Relaxed surfaces of AsBO4 (C2221)

Miller indices refer to the conventional cell with roughly a = 6.4 Å, b = 6.4 Å, c = 6.4 Å. A slab's termination, or an adsorbate's site, needn't be the most stable one. Unless it was free, the lattice is the bulk crystal's, which may come from another functional.

A (110) slab (4 As, 4 B and 16 O atoms), relaxed in r2SCAN:
24
Lattice="4.557 0 0 0 6.3963 0 0 0 21.7576" pbc="T T F"
O 1.274 3.379 6.703
O 3.798 5.157 7.347
O 1.693 6.183 7.431
As 0.883 4.642 7.598
B 3.052 6.272 7.557
O 3.587 1.118 7.865
O 0.951 4.466 9.316
As 3.727 1.674 9.463
O 0.804 2.018 9.626
O 2.891 3.106 9.719
B 1.44 3.293 9.992
O 3.287 0.29 10.312
O 1.268 3.488 11.445
B 3.116 0.094 11.766
O 1.665 6.304 12.039
O 3.752 5.216 12.132
As 0.829 4.872 12.294
O 3.605 1.268 12.441
O 0.969 4.316 13.893
As 3.673 1.444 14.16
B 1.504 3.074 14.2
O 2.863 2.984 14.326
O 0.757 1.959 14.411
O 3.282 0.181 15.055

A (110) slab with H2O added as an adsorbate (8 As, 8 B, 2 H and 33 O atoms), relaxed in r2SCAN with the first 24 atoms held:
51
Lattice="4.557 6.3963 0 -4.557 6.3963 0 0 0 21.7576" pbc="T T F"
O 1.274 3.379 5.453
O 1.274 9.775 5.453
O -0.759 5.157 6.097
O -0.759 11.554 6.097
O -2.864 6.183 6.181
O 1.693 6.183 6.181
As 0.883 4.642 6.348
B -1.505 6.272 6.307
B 3.052 6.272 6.307
As 0.883 11.038 6.348
O -0.97 7.514 6.615
O 3.587 7.514 6.615
O 0.951 4.466 8.066
O 0.951 10.863 8.066
As -0.83 1.674 8.213
As -0.83 8.07 8.213
O 0.804 2.018 8.376
O 0.804 8.414 8.376
O -1.666 3.106 8.469
O -1.666 9.502 8.469
B 1.44 3.293 8.742
B 1.44 9.689 8.742
O -1.27 6.686 9.062
O 3.287 6.686 9.062
O 1.262 3.476 10.186
O 1.264 9.877 10.196
B -1.458 6.484 10.51
B 3.099 6.482 10.522
O -2.912 6.298 10.779
O 1.652 6.297 10.766
O -0.822 5.211 10.861
O -0.822 11.599 10.879
As 0.815 4.858 11.023
As 0.813 11.262 11.034
O 3.601 7.642 11.236
O -0.99 7.662 11.198
O 0.921 4.383 12.627
O 0.958 10.709 12.637
As -0.955 7.88 12.906
B 1.469 9.457 12.947
As -0.877 1.448 12.951
O -1.734 2.968 13.127
O 0.712 8.351 13.142
O -1.714 9.415 13.111
O 0.708 2.016 13.279
B 1.449 3.222 13.281
O -1.299 6.626 13.847
O 3.251 6.583 13.855
O 1.393 3.895 14.84
H 2.081 4.586 14.812
H 0.559 4.39 14.906

A (110) slab with NH3 added as an adsorbate (8 As, 8 B, 3 H, 1 N and 32 O atoms), relaxed in r2SCAN with the first 24 atoms held:
52
Lattice="4.557 6.3963 0 -4.557 6.3963 0 0 0 21.7576" pbc="T T F"
O 1.274 3.379 5.453
O 1.274 9.775 5.453
O -0.759 5.157 6.097
O -0.759 11.554 6.097
O -2.864 6.183 6.181
O 1.693 6.183 6.181
As 0.883 4.642 6.348
B -1.505 6.272 6.307
B 3.052 6.272 6.307
As 0.883 11.038 6.348
O -0.97 7.514 6.615
O 3.587 7.514 6.615
O 0.951 4.466 8.066
O 0.951 10.863 8.066
As -0.83 1.674 8.213
As -0.83 8.07 8.213
O 0.804 2.018 8.376
O 0.804 8.414 8.376
O -1.666 3.106 8.469
O -1.666 9.502 8.469
B 1.44 3.293 8.742
B 1.44 9.689 8.742
O -1.27 6.686 9.062
O 3.287 6.686 9.062
O 1.259 3.476 10.189
O 1.259 9.878 10.195
B -1.459 6.479 10.51
B 3.089 6.483 10.518
O 1.644 6.298 10.749
O -2.914 6.302 10.773
O -0.826 5.207 10.865
O -0.826 11.605 10.887
As 0.815 4.859 11.027
As 0.811 11.267 11.03
O 3.581 7.647 11.232
O -0.987 7.655 11.201
O 0.94 4.426 12.639
O 0.978 10.721 12.634
As -0.858 1.459 12.94
As -0.951 7.908 12.901
B 1.487 9.465 12.937
O -1.716 2.979 13.137
O 0.729 8.358 13.118
O -1.692 9.441 13.106
O 0.734 2.02 13.214
B 1.456 3.262 13.323
O 3.283 6.618 13.883
O -1.305 6.697 13.899
N 1.344 3.867 14.844
H 1.955 4.688 14.865
H 0.395 4.193 15.016
H 1.623 3.209 15.563

A (110) slab (8 As, 8 B and 32 O atoms), relaxed in HSE06+D4 with the first 24 atoms held:
48
Lattice="4.557 6.3963 0 -4.557 6.3963 0 0 0 21.7576" pbc="T T F"
O 1.274 3.379 5.453
O 1.274 9.775 5.453
O -0.759 5.157 6.097
O -0.759 11.554 6.097
O -2.864 6.183 6.181
O 1.693 6.183 6.181
As 0.883 4.642 6.348
B -1.505 6.272 6.307
B 3.052 6.272 6.307
As 0.883 11.038 6.348
O -0.97 7.514 6.615
O 3.587 7.514 6.615
O 0.951 4.466 8.066
O 0.951 10.863 8.066
As -0.83 1.674 8.213
As -0.83 8.07 8.213
O 0.804 2.018 8.376
O 0.804 8.414 8.376
O -1.666 3.106 8.469
O -1.666 9.502 8.469
B 1.44 3.293 8.742
B 1.44 9.689 8.742
O -1.27 6.686 9.062
O 3.287 6.686 9.062
O 1.269 3.493 10.187
O 1.269 9.889 10.187
B -1.441 6.483 10.505
B 3.116 6.483 10.505
O -2.884 6.29 10.774
O 1.673 6.29 10.774
O -0.795 5.215 10.864
O -0.795 11.611 10.864
As 0.83 4.871 11.031
As 0.83 11.268 11.031
O -0.954 7.653 11.183
O 3.603 7.653 11.183
O 0.976 4.319 12.624
O 0.976 10.716 12.624
As -0.882 1.454 12.887
B 1.505 3.077 12.925
As -0.882 7.85 12.887
B 1.505 9.473 12.925
O -1.698 2.98 13.046
O -1.698 9.376 13.046
O 0.752 1.969 13.123
O 0.752 8.365 13.123
O -1.273 6.6 13.793
O 3.284 6.6 13.793

A (110) slab with H2O added as an adsorbate (8 As, 8 B, 2 H and 33 O atoms), relaxed in HSE06+D4 with the first 24 atoms held:
51
Lattice="4.557 6.3963 0 -4.557 6.3963 0 0 0 21.7576" pbc="T T F"
O 1.274 3.379 5.453
O 1.274 9.775 5.453
O -0.759 5.157 6.097
O -0.759 11.554 6.097
O -2.864 6.183 6.181
O 1.693 6.183 6.181
As 0.883 4.642 6.348
B -1.505 6.272 6.307
B 3.052 6.272 6.307
As 0.883 11.038 6.348
O -0.97 7.514 6.615
O 3.587 7.514 6.615
O 0.951 4.466 8.066
O 0.951 10.863 8.066
As -0.83 1.674 8.213
As -0.83 8.07 8.213
O 0.804 2.018 8.376
O 0.804 8.414 8.376
O -1.666 3.106 8.469
O -1.666 9.502 8.469
B 1.44 3.293 8.742
B 1.44 9.689 8.742
O -1.27 6.686 9.062
O 3.287 6.686 9.062
O 1.263 3.481 10.177
O 1.264 9.881 10.187
B -1.458 6.476 10.5
B 3.1 6.474 10.512
O -0.811 5.211 10.843
O -2.904 6.282 10.765
O 1.66 6.282 10.753
O -0.812 11.599 10.863
As 0.817 4.857 11.01
As 0.815 11.261 11.022
O 3.6 7.629 11.227
O -0.995 7.65 11.19
O 0.923 4.382 12.607
O 0.965 10.712 12.619
As -0.876 1.455 12.928
As -0.955 7.889 12.884
B 1.469 9.459 12.922
O -1.739 2.96 13.095
O 0.705 8.362 13.108
O -1.72 9.41 13.079
O 0.702 2.023 13.246
B 1.447 3.225 13.263
O -1.294 6.644 13.832
O 3.25 6.603 13.841
O 1.395 3.883 14.801
H 2.094 4.563 14.791
H 0.569 4.387 14.869

A (110) slab with NH3 added as an adsorbate (8 As, 8 B, 3 H, 1 N and 32 O atoms), relaxed in HSE06+D4 with the first 24 atoms held:
52
Lattice="4.557 6.3963 0 -4.557 6.3963 0 0 0 21.7576" pbc="T T F"
O 1.274 3.379 5.453
O 1.274 9.775 5.453
O -0.759 5.157 6.097
O -0.759 11.554 6.097
O -2.864 6.183 6.181
O 1.693 6.183 6.181
As 0.883 4.642 6.348
B -1.505 6.272 6.307
B 3.052 6.272 6.307
As 0.883 11.038 6.348
O -0.97 7.514 6.615
O 3.587 7.514 6.615
O 0.951 4.466 8.066
O 0.951 10.863 8.066
As -0.83 1.674 8.213
As -0.83 8.07 8.213
O 0.804 2.018 8.376
O 0.804 8.414 8.376
O -1.666 3.106 8.469
O -1.666 9.502 8.469
B 1.44 3.293 8.742
B 1.44 9.689 8.742
O -1.27 6.686 9.062
O 3.287 6.686 9.062
O 1.259 3.485 10.187
O 1.261 9.876 10.178
B -1.467 6.475 10.508
B 3.097 6.47 10.5
O -2.905 6.283 10.735
O 1.649 6.284 10.759
O -0.816 11.601 10.842
O -0.818 5.205 10.867
As 0.81 4.867 11.017
As 0.816 11.254 11.012
O -0.973 7.632 11.225
O 3.563 7.64 11.198
O 0.978 4.324 12.616
O 0.94 10.817 12.615
As -0.953 1.518 12.884
B 1.481 3.068 12.911
As -0.859 7.864 12.918
O 0.718 1.969 13.089
O -1.701 3.04 13.077
O -1.727 9.367 13.1
O 0.726 8.424 13.186
B 1.452 9.658 13.298
O -1.275 6.64 13.873
O 3.255 6.715 13.891
H -2.562 4.667 14.83
N 1.352 10.269 14.809
H 0.418 10.634 14.976
H 1.603 9.602 15.529
